Relaxed crystal structures

MgHf2N3 (P-3m1), relaxed in PBEsol:
{"group": "P-3m1", "cell": {"a": 3.164, "c": 7.739}, "sites": [["Mg", "1a", 0, 0, 0], ["Hf", "2d", "2/3", "1/3", 0.3285], ["N", "2d", "1/3", "2/3", 0.172], ["N", "1b", 0, 0, 0.5]]}

BaHf2N3 (I4/mmm), relaxed in PBEsol:
{"group": "I4/mmm", "cell": {"a": 4.093, "c": 11.12}, "sites": [["Ba", "2a", 0, 0, 0], ["Hf", "4e", 0, 0, 0.3144], ["N", "4d", 0, 0.5, 0.25], ["N", "2b", 0, 0, 0.5]]}

SrHf2N3 (P-3m1), relaxed in PBEsol:
{"group": "P-3m1", "cell": {"a": 3.261, "c": 8.48}, "sites": [["Sr", "1a", 0, 0, 0], ["Hf", "2d", "2/3", "1/3", 0.3429], ["N", "2d", "1/3", "2/3", 0.2112], ["N", "1b", 0, 0, 0.5]]}
